Relaxed structures from a DFT study of the reaction O-H* + Hf(NMe2)4 → O-Hf(NMe2)3* + HNMe2 (first ligand exchange) on hydroxylated bixbyite In2O3(111), with 3.4 bridging OH per nm²

They can include metastable forms and reference structures, such as a clean host or a free molecule. Learned potentials proposed many of the starting structures, and made any amorphous part.

A slab (C8H36HfIn48N4O78), relaxed in r2SCAN+rVV10 with the first 49 atoms held:
175
Lattice="14.3236 0 0 -7.1618 12.4046 0 0 0 30" pbc="T T F"
H 4.276 0.312 6.001
H 11.913 3.546 6
H 5.291 8.563 6
H 0.086 6.326 6.257
H -1.729 9.163 6.256
H 1.632 9.319 6.257
O 4.125 0.157 6.938
O 12.12 3.493 6.937
O 5.232 8.755 6.94
O -0.043 6.332 7.211
O 1.694 9.202 7.21
O -1.659 9.272 7.21
O 3.449 5.996 7.622
O -3.697 6.417 7.621
O 0.241 12.394 7.621
O 8.838 3.029 7.812
O 5.363 3.233 7.812
O 7.277 6.14 7.812
O 10.528 0.131 7.859
O 2.008 3.218 7.858
O 8.942 9.053 7.859
In -1.904 5.331 8.169
In 3.492 8.091 8.17
In -1.595 11.385 8.169
In 3.666 1.933 8.328
In 7.031 1.986 8.265
In 10.812 2.209 8.328
In 9.084 5.096 8.264
In 5.364 5.319 8.264
In 7 8.26 8.328
In -0.003 8.269 8.389
In 1.7 5.216 8.525
In -3.497 8.32 8.525
In 1.79 11.269 8.525
In 0.347 2.245 8.673
In -5.394 10.978 8.673
In 5.04 11.583 8.672
O 1.87 0.644 8.817
O 12.826 1.298 8.816
O 6.782 10.46 8.818
O -0.257 4.351 9.133
O 3.517 10.007 9.134
O -3.268 10.448 9.133
O 5.279 0.783 9.196
O 11.002 4.181 9.196
O 5.197 7.437 9.195
O -1.653 7.294 9.305
O 1.667 7.327 9.305
O -0.021 10.185 9.306
O 8.718 5.202 10.324
O 7.261 2.267 10.353
O 5.405 4.929 10.354
O 10.538 1.851 10.524
O 7.459 8.224 10.497
O 3.482 2.362 10.561
O 1.949 4.863 10.733
O -3.897 8.277 10.672
O 1.949 11.644 10.687
O 0.285 2.024 10.842
O -5.556 11.142 10.838
O 5.243 11.642 10.827
In 6.871 10.179 11.13
In 2.058 0.869 11.154
In 5.385 1.307 11.235
In 12.525 1.34 11.169
In 10.49 4.057 11.205
In 5.591 7.063 11.181
In -0.003 4.131 11.322
In -3.57 10.334 11.299
In 3.566 10.329 11.305
In 7.126 4.146 11.394
In 1.774 6.926 11.431
In 8.92 6.999 11.449
In -2.054 7.398 11.448
In 0.264 10.493 11.448
In 8.742 1.207 11.453
In 3.798 4.197 11.601
O -1.585 9.518 11.748
O -0.27 6.263 11.78
O 1.881 9.001 11.794
O 5.16 9.003 11.927
O -1.934 3.395 11.953
O -3.279 12.383 11.972
O 6.861 0.059 12.114
O 10.85 5.939 12.133
O 3.757 6.405 12.089
O 7.059 6.075 12.32
O 8.866 3.337 12.368
O 5.502 3.08 12.492
O 7.125 10.481 13.214
O 12.635 0.919 13.28
O 1.668 1.057 13.275
O 9.12 0.851 13.449
O -3.823 10.119 13.429
O 3.588 10.681 13.449
O 0.28 3.978 13.522
O 9.053 7.557 13.455
O 3.279 4.149 13.795
O -1.833 7.621 13.794
O 0.36 10.218 13.784
In -0.35 6.049 13.942
O 1.538 6.954 13.939
In -1.759 9.686 13.936
In 2.102 9.137 13.972
In -1.718 3.046 14.115
In 5.384 9.473 14.085
In -3.759 12.234 14.137
In 3.666 6.246 14.2
In 7.178 12.359 14.185
In 7.313 0.016 14.295
In -3.65 6.377 14.331
In 10.832 0.181 14.439
In 8.962 2.974 14.438
In 7.39 6.411 14.391
In 1.803 2.814 14.474
In 8.767 9.392 14.494
O 5.564 5.444 14.642
In 5.257 3.298 14.651
O -1.996 5.06 14.784
O 3.799 8.246 14.808
O -1.798 11.609 14.759
O 7.06 2.139 14.862
O 8.986 5.079 14.871
O 10.866 2.27 15.032
O 6.934 8.378 15.047
O -5.507 11.427 15.214
O 3.663 1.669 15.285
O -0.163 1.879 15.309
O 5.428 11.433 15.369
O -4.073 8.133 15.691
O 1.917 11.869 15.659
H -0.082 1.959 16.264
H 5.525 11.306 16.318
H 6.416 0.911 16.632
O 1.94 3.101 16.608
H 3.361 5.054 16.628
H -4.138 8.012 16.642
H 1.854 12.001 16.61
H -5.256 12.243 16.634
N 4.979 3.708 16.911
H 4.937 5.834 16.91
H 6.881 4.644 17.043
H 1.49 3.796 17.094
C 4.302 4.988 17.185
H 6.892 2.9 17.327
Hf 3.67 1.978 17.42
H -3.391 11.064 17.413
C 6.325 3.812 17.497
H -0.785 11.74 17.453
N 2.214 0.07 17.608
C 6.351 0.427 17.607
H -4.975 10.37 17.84
C -4.293 11.213 18.007
H 0.442 1.121 18.058
H 7.261 0.706 18.168
H 4.045 5.074 18.248
N 5.157 0.847 18.309
H 7.506 11.77 18.327
C 0.994 0.247 18.402
H 6.272 4.001 18.576
H 0.893 3.05 18.897
H -4.022 11.247 19.06
N 2.966 2.804 19.206
H 1.25 0.409 19.451
C 1.688 3.367 19.572
H 1.708 4.472 19.581
H -1.853 11.621 19.646
C 5.183 0.311 19.653
H 4.935 2.845 19.969
H 4.262 0.542 20.189
H 6.025 0.719 20.233
C 3.933 3.184 20.225
H 3.973 4.278 20.352
H 1.387 3.06 20.586
H 3.672 2.764 21.209

A slab (C8H36HfIn48N4O78), relaxed in r2SCAN+rVV10 with the first 49 atoms held:
175
Lattice="14.3236 0 0 -7.1618 12.4046 0 0 0 30" pbc="T T F"
H 4.276 0.312 6.001
H 11.913 3.546 6
H 5.291 8.563 6
H 0.086 6.326 6.257
H -1.729 9.163 6.256
H 1.632 9.319 6.257
O 4.125 0.157 6.938
O 12.12 3.493 6.937
O 5.232 8.755 6.94
O -0.043 6.332 7.211
O 1.694 9.202 7.21
O -1.659 9.272 7.21
O 3.449 5.996 7.622
O -3.696 6.416 7.621
O 0.241 12.394 7.621
O 8.838 3.029 7.812
O 5.363 3.233 7.812
O 7.277 6.14 7.812
O 10.528 0.13 7.859
O 2.008 3.218 7.858
O 8.942 9.052 7.859
In -1.904 5.331 8.169
In 3.492 8.091 8.17
In -1.595 11.385 8.169
In 3.666 1.933 8.328
In 7.031 1.986 8.265
In 10.812 2.209 8.328
In 9.084 5.096 8.264
In 5.364 5.319 8.264
In 7 8.26 8.328
In -0.003 8.269 8.389
In 1.7 5.216 8.525
In -3.497 8.32 8.525
In 1.79 11.269 8.525
In 0.347 2.245 8.673
In -5.394 10.978 8.673
In 5.04 11.583 8.672
O 1.87 0.644 8.817
O 12.826 1.298 8.816
O 6.782 10.46 8.818
O -0.257 4.351 9.133
O 3.517 10.007 9.134
O -3.268 10.448 9.133
O 5.279 0.783 9.196
O 11.002 4.181 9.196
O 5.198 7.437 9.195
O -1.653 7.294 9.305
O 1.667 7.327 9.305
O -0.021 10.185 9.306
O 7.324 2.251 10.325
O 5.458 4.939 10.325
O 8.728 5.201 10.335
O 10.551 1.839 10.536
O 3.472 2.353 10.523
O 7.456 8.212 10.522
O 1.938 4.897 10.692
O -3.904 8.278 10.689
O 1.962 11.641 10.701
O 0.297 2.028 10.843
O -5.557 11.141 10.842
O 5.247 11.642 10.851
In 12.548 1.344 11.149
In 2.05 0.872 11.168
In 5.386 1.314 11.183
In 10.507 4.043 11.207
In 5.575 7.071 11.203
In 6.886 10.188 11.16
In 0.005 4.149 11.31
In -3.579 10.336 11.307
In 3.554 10.301 11.338
In 7.166 4.128 11.364
In 8.765 1.19 11.476
In 3.814 4.234 11.453
In 1.791 6.952 11.479
In 8.91 6.984 11.459
In -2.055 7.393 11.454
In 0.284 10.464 11.462
O -0.289 6.258 11.78
O 1.877 9.023 11.848
O -1.607 9.532 11.767
O -1.925 3.387 11.939
O 5.206 9.039 11.937
O -3.271 12.393 11.95
O 6.85 0.069 12.051
O 10.852 5.923 12.132
O 3.776 6.415 12.114
O 5.606 3.042 12.384
O 8.893 3.289 12.379
O 7.003 6.024 12.375
O 12.68 0.95 13.283
O 1.636 0.981 13.314
O 7.213 10.476 13.296
O 9.08 0.782 13.539
O 0.272 3.951 13.489
O 3.327 4.073 13.456
O 9.043 7.47 13.461
O -3.879 10.195 13.48
O 3.572 10.629 13.504
O 1.505 6.981 13.822
O -1.851 7.63 13.807
O 0.34 10.317 13.764
In -1.773 9.698 13.942
In -0.335 6.04 13.954
In -1.68 3.062 14.099
In 5.385 9.415 14.094
In -3.717 12.345 14.108
In 7.168 0.072 14.166
In 2.069 9.116 14.171
In 7.163 12.385 14.232
In 3.523 6.056 14.304
In -3.657 6.343 14.326
In 10.919 0.159 14.375
In 5.21 3.176 14.449
In 7.292 6.281 14.446
In 1.89 2.935 14.466
In 8.962 2.949 14.45
In 8.764 9.285 14.454
O 3.877 8.1 14.744
O -1.993 5.059 14.779
O -1.836 11.629 14.786
O 7.035 2.114 14.895
O 8.965 5.036 14.891
O 5.485 5.224 14.901
O 3.669 1.839 15.042
O 10.893 2.257 14.993
O 6.944 8.288 15.033
O 5.49 11.428 15.33
O 0.017 1.938 15.401
O -5.48 11.402 15.405
O 2.207 4.752 15.709
O -4.087 8.125 15.697
O 2.45 11.961 16.063
H -0.5 8.828 16.179
H 1.293 7.086 16.29
H 5.244 11.245 16.279
H -0.134 1.937 16.352
H -0.066 10.539 16.367
H -5.419 11.517 16.36
H 9.495 0.411 16.498
N 1.584 9.194 16.47
H 2.422 4.683 16.643
H -4.23 7.974 16.636
C 0.173 9.529 16.705
C 1.784 7.812 16.949
H 2.847 7.566 16.957
H 5.022 8.66 17.203
H 6.477 9.632 17.218
H 7.467 0.381 17.31
H -0.086 9.443 17.771
C 5.545 9.438 17.768
Hf 2.65 10.631 17.805
N 4.732 10.643 17.881
H 1.381 7.691 17.959
H 8.168 1.761 18.164
H 6.389 11.93 18.17
C 7.871 0.705 18.272
C 5.426 11.67 18.642
H 11.991 0.179 18.697
N 1.806 12.27 18.709
H 5.82 9.035 18.753
H 7.039 0.685 18.993
H 3.905 8.221 19.325
N 2.233 9.498 19.495
H 5.649 11.345 19.669
C 9.396 0.24 20.043
H 2.471 7.451 20.007
C 3.042 8.394 19.968
H 0.447 10.472 20.014
H 9.802 1.262 20.063
H 0.43 8.718 20.29
C 1.058 9.624 20.329
H 3.007 11.965 20.408
H 8.563 0.207 20.762
H 3.417 8.576 20.988
H 1.325 9.772 21.388

A slab (C6H29HfIn48N3O78), relaxed in r2SCAN+rVV10 with the first 49 atoms held:
165
Lattice="14.3236 0 0 -7.1618 12.4046 0 0 0 30" pbc="T T F"
H 4.276 0.312 6.001
H 11.913 3.546 6
H 5.291 8.563 6
H 0.086 6.326 6.257
H -1.729 9.163 6.256
H 1.632 9.319 6.257
O 4.125 0.157 6.938
O 12.12 3.493 6.937
O 5.232 8.755 6.94
O -0.043 6.332 7.211
O 1.694 9.202 7.21
O -1.659 9.272 7.21
O 3.449 5.996 7.622
O -3.697 6.417 7.621
O 0.241 12.394 7.621
O 8.838 3.029 7.812
O 5.363 3.233 7.812
O 7.277 6.14 7.812
O 10.528 0.131 7.859
O 2.008 3.218 7.858
O 8.942 9.053 7.859
In -1.904 5.331 8.169
In 3.492 8.091 8.17
In -1.595 11.385 8.169
In 3.666 1.933 8.328
In 7.031 1.986 8.265
In 10.812 2.209 8.328
In 9.084 5.096 8.264
In 5.364 5.319 8.264
In 7 8.26 8.328
In -0.003 8.269 8.389
In 1.7 5.216 8.525
In -3.497 8.32 8.525
In 1.79 11.269 8.525
In 0.347 2.245 8.673
In -5.394 10.978 8.673
In 5.04 11.583 8.672
O 1.87 0.644 8.817
O 12.826 1.298 8.816
O 6.782 10.46 8.818
O -0.257 4.351 9.133
O 3.517 10.007 9.134
O -3.268 10.448 9.133
O 5.279 0.783 9.196
O 11.002 4.181 9.196
O 5.197 7.437 9.195
O -1.653 7.294 9.305
O 1.667 7.327 9.305
O -0.021 10.185 9.306
O 7.268 2.263 10.35
O 8.711 5.21 10.328
O 5.413 4.93 10.351
O 10.544 1.846 10.517
O 7.458 8.219 10.507
O 3.485 2.358 10.56
O 1.949 4.867 10.727
O -3.902 8.276 10.675
O 1.954 11.639 10.683
O 0.285 2.03 10.84
O -5.555 11.141 10.84
O 5.249 11.641 10.831
In 6.878 10.182 11.145
In 2.053 0.871 11.154
In 5.393 1.303 11.232
In 12.53 1.337 11.177
In 10.492 4.058 11.203
In 5.592 7.065 11.183
In -0.019 4.144 11.306
In -3.569 10.329 11.298
In 3.573 10.328 11.306
In 8.75 1.202 11.445
In 7.132 4.143 11.393
In 1.777 6.923 11.436
In -2.059 7.401 11.45
In 0.27 10.489 11.447
In 8.913 6.997 11.465
In 3.804 4.198 11.585
O -0.277 6.275 11.776
O 1.89 9.001 11.788
O -1.584 9.521 11.753
O 5.174 9.009 11.932
O -1.944 3.388 11.951
O -3.278 12.38 11.962
O 6.865 0.052 12.114
O 10.842 5.942 12.134
O 3.766 6.41 12.095
O 8.875 3.333 12.361
O 7.028 6.059 12.356
O 5.523 3.075 12.482
O 7.145 10.484 13.24
O 12.659 0.915 13.293
O 1.655 1.054 13.275
O 9.155 0.827 13.427
O -3.819 10.12 13.437
O 0.252 4.004 13.476
O 9.035 7.546 13.469
O 3.603 10.667 13.457
O 3.296 4.141 13.736
O -1.843 7.627 13.801
O 0.374 10.211 13.782
In -0.359 6.057 13.947
O 1.537 6.948 13.916
In -1.746 9.689 13.94
In 2.114 9.12 13.967
In -1.713 3.048 14.118
In 5.391 9.464 14.092
In -3.747 12.234 14.11
In 3.659 6.215 14.208
In -7.128 12.364 14.23
In 7.342 0.006 14.29
In -3.663 6.376 14.334
In 10.856 0.174 14.436
In 1.769 2.873 14.406
In 8.988 2.965 14.424
In 7.356 6.386 14.424
In 8.769 9.386 14.505
In 5.298 3.24 14.636
O 7.11 2.105 14.822
O -2.012 5.063 14.77
O 5.527 5.393 14.776
O 3.807 8.222 14.799
O -1.776 11.606 14.783
O 8.971 5.069 14.879
O 10.877 2.262 15.036
O 6.931 8.365 15.06
O 3.71 1.666 15.18
O -0.163 1.909 15.326
O -5.475 11.429 15.261
O 5.443 11.427 15.382
O -4.082 8.128 15.712
O 1.941 11.868 15.664
H -0.023 2.156 16.249
H 5.531 11.305 16.333
O 1.888 3.412 16.46
H -4.222 7.954 16.647
H 1.893 12.026 16.611
H -4.985 12.16 16.617
N 5.161 3.268 16.948
H -2.713 11.675 16.957
H 5.856 1.27 17.076
Hf 3.233 2.311 17.165
H 7.102 2.47 17.329
H 4.691 5.301 17.261
H 6.403 4.922 17.422
N 2.597 0.12 17.52
C 6.048 2.252 17.528
C 5.392 4.548 17.62
H -3.796 10.568 17.817
C -3.438 11.603 17.772
H 0.711 0.621 18.318
H -5.994 11.317 18.515
C -5.622 12.348 18.53
H 5.909 2.191 18.617
H 5.266 4.435 18.705
H -2.953 11.842 18.721
H 1.758 4.266 18.844
N 3.091 2.677 19.205
H 1.92 0.177 19.524
C 2.274 3.785 19.676
H 4.362 1.201 20.009
H 2.883 4.547 20.188
C 3.757 2.055 20.324
H 1.515 3.445 20.399
H 4.429 2.755 20.847
H 3.04 1.692 21.079

A slab (C6H29HfIn48N3O78), relaxed in r2SCAN+rVV10 with the first 49 atoms held:
165
Lattice="14.3236 0 0 -7.1618 12.4046 0 0 0 30" pbc="T T F"
H 4.276 0.312 6.001
H 11.913 3.546 6
H 5.291 8.563 6
H 0.086 6.326 6.257
H -1.729 9.163 6.256
H 1.632 9.319 6.257
O 4.125 0.157 6.938
O 12.12 3.493 6.937
O 5.232 8.755 6.94
O -0.043 6.332 7.211
O 1.694 9.202 7.21
O -1.659 9.272 7.21
O 3.449 5.996 7.622
O -3.697 6.417 7.621
O 0.241 12.394 7.621
O 8.838 3.029 7.812
O 5.363 3.233 7.812
O 7.277 6.14 7.812
O 10.528 0.131 7.859
O 2.008 3.218 7.858
O 8.942 9.053 7.859
In -1.904 5.331 8.169
In 3.492 8.091 8.17
In -1.595 11.385 8.169
In 3.666 1.933 8.328
In 7.031 1.986 8.265
In 10.812 2.209 8.328
In 9.084 5.096 8.264
In 5.364 5.319 8.264
In 7 8.26 8.328
In -0.003 8.269 8.389
In 1.7 5.216 8.525
In -3.497 8.32 8.525
In 1.79 11.269 8.525
In 0.347 2.245 8.673
In -5.394 10.978 8.673
In 5.04 11.583 8.672
O 1.87 0.644 8.817
O 12.826 1.298 8.816
O 6.782 10.46 8.818
O -0.257 4.351 9.133
O 3.517 10.007 9.134
O -3.268 10.448 9.133
O 5.279 0.783 9.196
O 11.002 4.181 9.196
O 5.197 7.437 9.195
O -1.653 7.294 9.305
O 1.667 7.327 9.305
O -0.021 10.185 9.306
O 7.323 2.227 10.339
O 5.451 4.939 10.329
O 8.729 5.193 10.346
O 3.476 2.353 10.52
O 7.451 8.195 10.517
O 10.548 1.831 10.56
O 1.944 4.889 10.684
O -3.898 8.273 10.691
O 1.957 11.654 10.711
O 0.296 2.032 10.833
O -5.553 11.14 10.835
O 5.252 11.65 10.84
In 6.885 10.172 11.139
In 2.056 0.872 11.178
In 5.371 1.3 11.197
In 12.559 1.347 11.159
In 10.501 4.038 11.214
In 5.568 7.062 11.205
In 0.006 4.146 11.305
In -3.57 10.341 11.314
In 3.574 10.333 11.308
In 7.162 4.117 11.366
In 0.269 10.482 11.435
In 8.765 1.186 11.533
In 3.814 4.226 11.464
In 1.782 6.931 11.453
In 8.907 6.99 11.485
In -2.06 7.391 11.461
O -0.289 6.258 11.768
O 1.867 9.039 11.785
O -1.571 9.53 11.777
O -1.924 3.39 11.939
O 5.165 9.026 11.92
O -3.277 12.39 11.986
O 6.855 0.054 12.081
O 10.831 5.922 12.148
O 3.758 6.429 12.126
O 5.601 3.038 12.389
O 8.887 3.254 12.394
O 6.999 6.016 12.38
O 7.171 10.428 13.224
O 12.717 0.941 13.3
O 1.62 1.045 13.282
O -3.833 10.125 13.439
O 0.282 3.98 13.475
O 3.318 4.091 13.465
O 9.006 7.499 13.493
O 3.597 10.681 13.483
O 9.046 0.73 13.657
O 1.49 7.004 13.805
O -1.847 7.617 13.791
In 2.105 9.102 13.948
O 0.376 10.273 13.918
In -0.341 6.044 13.956
In -1.777 9.678 13.96
In -1.646 3.076 14.096
In 5.39 9.435 14.083
In 7.087 0.088 14.198
In -7.094 12.329 14.221
In -3.815 12.289 14.197
In 3.495 6.076 14.325
In 10.653 6.355 14.34
In 10.97 0.203 14.369
In 1.882 2.932 14.463
In 8.938 2.963 14.475
In 5.178 3.196 14.454
In 7.283 6.313 14.452
In 8.767 9.355 14.484
O -1.995 5.067 14.79
O 3.792 8.169 14.757
O -1.866 11.608 14.794
O 7.006 2.138 14.907
O 10.896 2.305 14.935
O 8.944 5.045 14.897
O 5.459 5.26 14.903
O 3.657 1.844 15.042
O 6.907 8.307 15.076
O -5.49 11.379 15.299
O 0.004 1.98 15.399
O 5.616 11.349 15.396
O 2.172 4.81 15.694
O -4.069 8.104 15.694
H -0.115 2.026 16.355
O 3.3 12.019 16.419
H 2.365 4.77 16.635
H -4.113 7.992 16.648
H -6.408 11.273 16.756
H 9.918 0.244 16.901
H 5.411 8.194 17.03
H 11.816 2.085 17.066
H 7.455 9.039 17.274
Hf 5.131 11.38 17.322
H 3.805 7.808 17.637
N 7.457 11.11 17.684
C 4.756 8.292 17.897
C 7.835 9.725 18.034
C 12.043 2.002 18.133
H -5.397 9.634 18.083
H 0.683 0.671 18.348
N 4.551 9.684 18.253
H -1.397 2.625 18.355
N 12.24 0.623 18.532
H -5.106 11.955 18.506
C -6.193 12.053 18.594
H 11.202 2.461 18.676
H 5.2 7.733 18.735
H 7.409 9.456 19.002
H 2.633 9.356 19.08
C 3.594 9.824 19.336
H 3.392 10.878 19.555
H -6.484 11.854 19.625
C 12.419 0.507 19.964
H 13.277 1.099 20.318
H 3.956 9.355 20.263
H 5.435 11.873 20.259
H 11.533 0.862 20.513

A slab (C6H29HfIn48N3O78), relaxed in r2SCAN+rVV10 with the first 49 atoms held:
165
Lattice="14.3236 0 0 -7.1618 12.4046 0 0 0 30" pbc="T T F"
H 4.276 0.312 6.001
H 11.913 3.546 6
H 5.291 8.563 6
H 0.086 6.326 6.257
H -1.729 9.163 6.256
H 1.632 9.319 6.257
O 4.125 0.157 6.938
O 12.12 3.493 6.937
O 5.232 8.755 6.94
O -0.043 6.332 7.211
O 1.694 9.202 7.21
O -1.659 9.272 7.21
O 3.449 5.996 7.622
O -3.697 6.417 7.621
O 0.241 12.394 7.621
O 8.838 3.029 7.812
O 5.363 3.233 7.812
O 7.277 6.14 7.812
O 10.528 0.131 7.859
O 2.008 3.218 7.858
O 8.942 9.053 7.859
In -1.904 5.331 8.169
In 3.492 8.091 8.17
In -1.595 11.385 8.169
In 3.666 1.933 8.328
In 7.031 1.986 8.265
In 10.812 2.209 8.328
In 9.084 5.096 8.264
In 5.364 5.319 8.264
In 7 8.26 8.328
In -0.003 8.269 8.389
In 1.7 5.216 8.525
In -3.497 8.32 8.525
In 1.79 11.269 8.525
In 0.347 2.245 8.673
In -5.394 10.978 8.673
In 5.04 11.583 8.672
O 1.87 0.644 8.817
O 12.826 1.298 8.816
O 6.782 10.46 8.818
O -0.257 4.351 9.133
O 3.517 10.007 9.134
O -3.268 10.448 9.133
O 5.279 0.783 9.196
O 11.002 4.181 9.196
O 5.197 7.437 9.195
O -1.653 7.294 9.305
O 1.667 7.327 9.305
O -0.021 10.185 9.306
O 7.325 2.222 10.34
O 5.447 4.939 10.328
O 8.725 5.187 10.342
O 3.478 2.354 10.518
O 7.45 8.196 10.516
O 10.541 1.831 10.555
O 1.943 4.889 10.683
O -3.9 8.276 10.694
O 1.958 11.652 10.715
O 0.3 2.029 10.836
O -5.55 11.141 10.832
O 5.257 11.649 10.84
In 12.55 1.353 11.148
In 6.887 10.169 11.143
In 2.06 0.872 11.164
In 5.385 1.307 11.19
In 10.498 4.033 11.212
In 5.563 7.071 11.21
In 0.007 4.148 11.304
In -3.577 10.339 11.316
In 3.579 10.339 11.321
In 7.157 4.116 11.362
In 0.267 10.481 11.438
In 8.77 1.18 11.546
In 3.811 4.227 11.467
In 1.782 6.932 11.453
In 8.905 6.98 11.472
In -2.061 7.389 11.461
O -0.288 6.26 11.77
O 1.868 9.041 11.783
O -1.584 9.539 11.787
O -1.92 3.399 11.922
O 5.174 9.037 11.943
O -3.264 12.392 11.966
O 6.859 0.055 12.089
O 10.833 5.916 12.139
O 3.757 6.426 12.125
O 5.594 3.041 12.387
O 8.878 3.249 12.389
O 6.995 6.016 12.375
O 7.218 10.429 13.225
O 1.641 1.009 13.285
O 12.688 0.957 13.273
O 0.281 3.972 13.475
O 3.306 4.083 13.468
O 9.02 7.482 13.473
O -3.864 10.175 13.466
O 3.591 10.686 13.507
O 9.052 0.717 13.679
O 1.489 7.003 13.801
O -1.857 7.621 13.783
In 2.107 9.099 13.945
O 0.37 10.263 13.919
In -0.339 6.047 13.958
In -1.787 9.677 13.969
In -1.649 3.085 14.083
In 5.392 9.457 14.124
In -3.763 12.326 14.149
In 7.101 0.082 14.206
In -7.132 12.351 14.157
In 3.492 6.073 14.327
In 10.652 6.343 14.336
In 10.98 0.205 14.43
In 1.871 2.932 14.484
In 8.924 2.968 14.471
In 5.175 3.198 14.454
In 7.272 6.305 14.45
In 8.757 9.309 14.472
O 3.793 8.16 14.746
O -1.99 5.075 14.785
O -1.86 11.609 14.794
O 6.996 2.138 14.895
O 10.882 2.343 14.877
O 8.936 5.049 14.892
O 5.453 5.255 14.892
O 3.653 1.842 15.042
O 6.916 8.3 15.053
O -5.495 11.382 15.324
O 0.004 1.948 15.382
O 5.661 11.372 15.351
O 2.164 4.805 15.689
O -4.067 8.119 15.676
H -0.141 1.9 16.34
H -5.919 11.46 16.269
O 3.548 12.205 16.531
H 2.298 4.795 16.641
H -4.154 8.013 16.628
H 11.691 2.372 16.901
H 3.802 9.425 16.881
H 10.156 0.417 17.018
Hf 5.538 11.703 17.357
H 7.49 9.327 17.472
H -5.164 9.901 17.682
N 7.679 11.424 17.704
C 12.091 2.398 17.916
H 4.505 8.181 17.906
C 4.038 9.177 17.919
H -4.701 12.257 17.914
H -1.516 3.233 17.981
C 8.114 10.056 17.997
H 1.122 0.987 18.154
N 12.702 1.135 18.285
C -5.717 12.363 18.324
H 3.084 9.098 18.463
N 4.909 10.171 18.517
H 11.262 2.652 18.596
H 8.07 9.833 19.073
H -5.64 12.211 19.411
C 13.149 1.182 19.666
H -0.426 1.973 19.829
H 5.716 8.847 19.949
C 5.239 9.836 19.882
H 13.61 0.238 19.966
H 12.311 1.38 20.35
H 5.931 10.565 20.31
H 4.344 9.81 20.521

A slab (C6H29HfIn48N3O78), relaxed in r2SCAN+rVV10 with the first 49 atoms held:
165
Lattice="14.3236 0 0 -7.1618 12.4046 0 0 0 30" pbc="T T F"
H 4.276 0.312 6.001
H 11.913 3.546 6
H 5.291 8.563 6
H 0.086 6.326 6.257
H -1.729 9.163 6.256
H 1.632 9.319 6.257
O 4.125 0.157 6.938
O 12.12 3.493 6.937
O 5.232 8.755 6.94
O -0.043 6.332 7.211
O 1.694 9.202 7.21
O -1.659 9.272 7.21
O 3.449 5.996 7.622
O -3.696 6.416 7.621
O 0.241 12.394 7.621
O 8.838 3.029 7.812
O 5.363 3.233 7.812
O 7.277 6.14 7.812
O 10.528 0.13 7.859
O 2.008 3.218 7.858
O 8.942 9.052 7.859
In -1.904 5.331 8.169
In 3.492 8.091 8.17
In -1.595 11.385 8.169
In 3.666 1.933 8.328
In 7.031 1.986 8.265
In 10.812 2.209 8.328
In 9.084 5.096 8.264
In 5.364 5.319 8.264
In 7 8.26 8.328
In -0.003 8.269 8.389
In 1.7 5.216 8.525
In -3.497 8.32 8.525
In 1.79 11.269 8.525
In 0.347 2.245 8.673
In -5.394 10.978 8.673
In 5.04 11.583 8.672
O 1.87 0.644 8.817
O 12.826 1.298 8.816
O 6.782 10.46 8.818
O -0.257 4.351 9.133
O 3.517 10.007 9.134
O -3.268 10.448 9.133
O 5.279 0.783 9.196
O 11.002 4.181 9.196
O 5.198 7.437 9.195
O -1.653 7.294 9.305
O 1.667 7.327 9.305
O -0.021 10.185 9.306
O 8.712 5.21 10.328
O 7.269 2.263 10.35
O 5.413 4.93 10.351
O 10.544 1.846 10.517
O 7.458 8.219 10.507
O 3.484 2.358 10.56
O 1.949 4.866 10.727
O -3.902 8.276 10.675
O 1.953 11.639 10.684
O 0.285 2.03 10.84
O -5.555 11.141 10.84
O 5.249 11.641 10.831
In 6.878 10.182 11.145
In 2.052 0.871 11.154
In 5.393 1.303 11.233
In 12.53 1.337 11.177
In 10.492 4.058 11.203
In 5.592 7.065 11.183
In -0.019 4.145 11.306
In -3.569 10.329 11.298
In 3.573 10.328 11.307
In 8.75 1.202 11.445
In 7.132 4.143 11.393
In 1.777 6.923 11.436
In -2.059 7.401 11.45
In 0.27 10.489 11.445
In 8.913 6.997 11.465
In 3.805 4.198 11.585
O -0.277 6.276 11.776
O 1.889 9.001 11.79
O -1.583 9.521 11.753
O 5.173 9.009 11.932
O -1.944 3.388 11.951
O -3.278 12.38 11.962
O 6.865 0.052 12.115
O 10.842 5.942 12.134
O 3.766 6.41 12.095
O 8.875 3.333 12.361
O 7.028 6.059 12.356
O 5.523 3.075 12.482
O 7.145 10.484 13.24
O 12.659 0.915 13.293
O 1.655 1.054 13.275
O 9.155 0.827 13.428
O -3.819 10.119 13.437
O 0.252 4.005 13.476
O 9.035 7.546 13.469
O 3.602 10.668 13.458
O 3.297 4.14 13.738
O -1.843 7.627 13.801
O 0.374 10.212 13.788
In -0.359 6.057 13.947
O 1.538 6.947 13.916
In -1.745 9.689 13.94
In 2.114 9.119 13.965
In -1.714 3.049 14.118
In 5.391 9.464 14.092
In -3.747 12.233 14.109
In 3.659 6.215 14.208
In -7.129 12.364 14.23
In 7.342 0.007 14.292
In -3.663 6.376 14.334
In 10.856 0.175 14.436
In 1.768 2.872 14.405
In 8.989 2.965 14.424
In 7.356 6.386 14.424
In 8.769 9.385 14.505
In 5.298 3.241 14.636
O 7.109 2.106 14.822
O -2.012 5.063 14.769
O 5.528 5.393 14.777
O 3.807 8.222 14.799
O -1.777 11.607 14.784
O 8.971 5.069 14.88
O 10.877 2.262 15.036
O 6.931 8.364 15.059
O 3.71 1.665 15.18
O -0.163 1.909 15.325
O -5.476 11.429 15.261
O 5.444 11.427 15.382
O -4.083 8.127 15.712
O 1.941 11.875 15.667
H -0.02 2.157 16.246
H 5.532 11.305 16.333
O 1.884 3.409 16.461
H -4.223 7.954 16.647
H 1.894 12.03 16.615
H -4.988 12.159 16.616
N 5.161 3.266 16.947
H -2.717 11.673 16.958
H 5.853 1.267 17.069
Hf 3.232 2.309 17.164
H 7.1 2.464 17.328
H 4.698 5.3 17.265
H 6.409 4.914 17.423
N 2.594 0.119 17.52
C 6.046 2.246 17.525
C 5.396 4.544 17.621
H -3.802 10.566 17.815
C -3.443 11.601 17.772
H 0.71 0.628 18.317
H -6.001 11.322 18.516
C -5.625 12.352 18.53
H 5.906 2.182 18.614
H 5.271 4.43 18.706
H -2.958 11.84 18.721
H 1.747 4.254 18.848
N 3.092 2.674 19.205
H 1.918 0.181 19.523
C 2.268 3.776 19.679
H 4.366 1.2 20.008
H 2.872 4.542 20.19
C 3.758 2.052 20.324
H 1.513 3.43 20.403
H 4.427 2.753 20.849
H 3.041 1.685 21.077
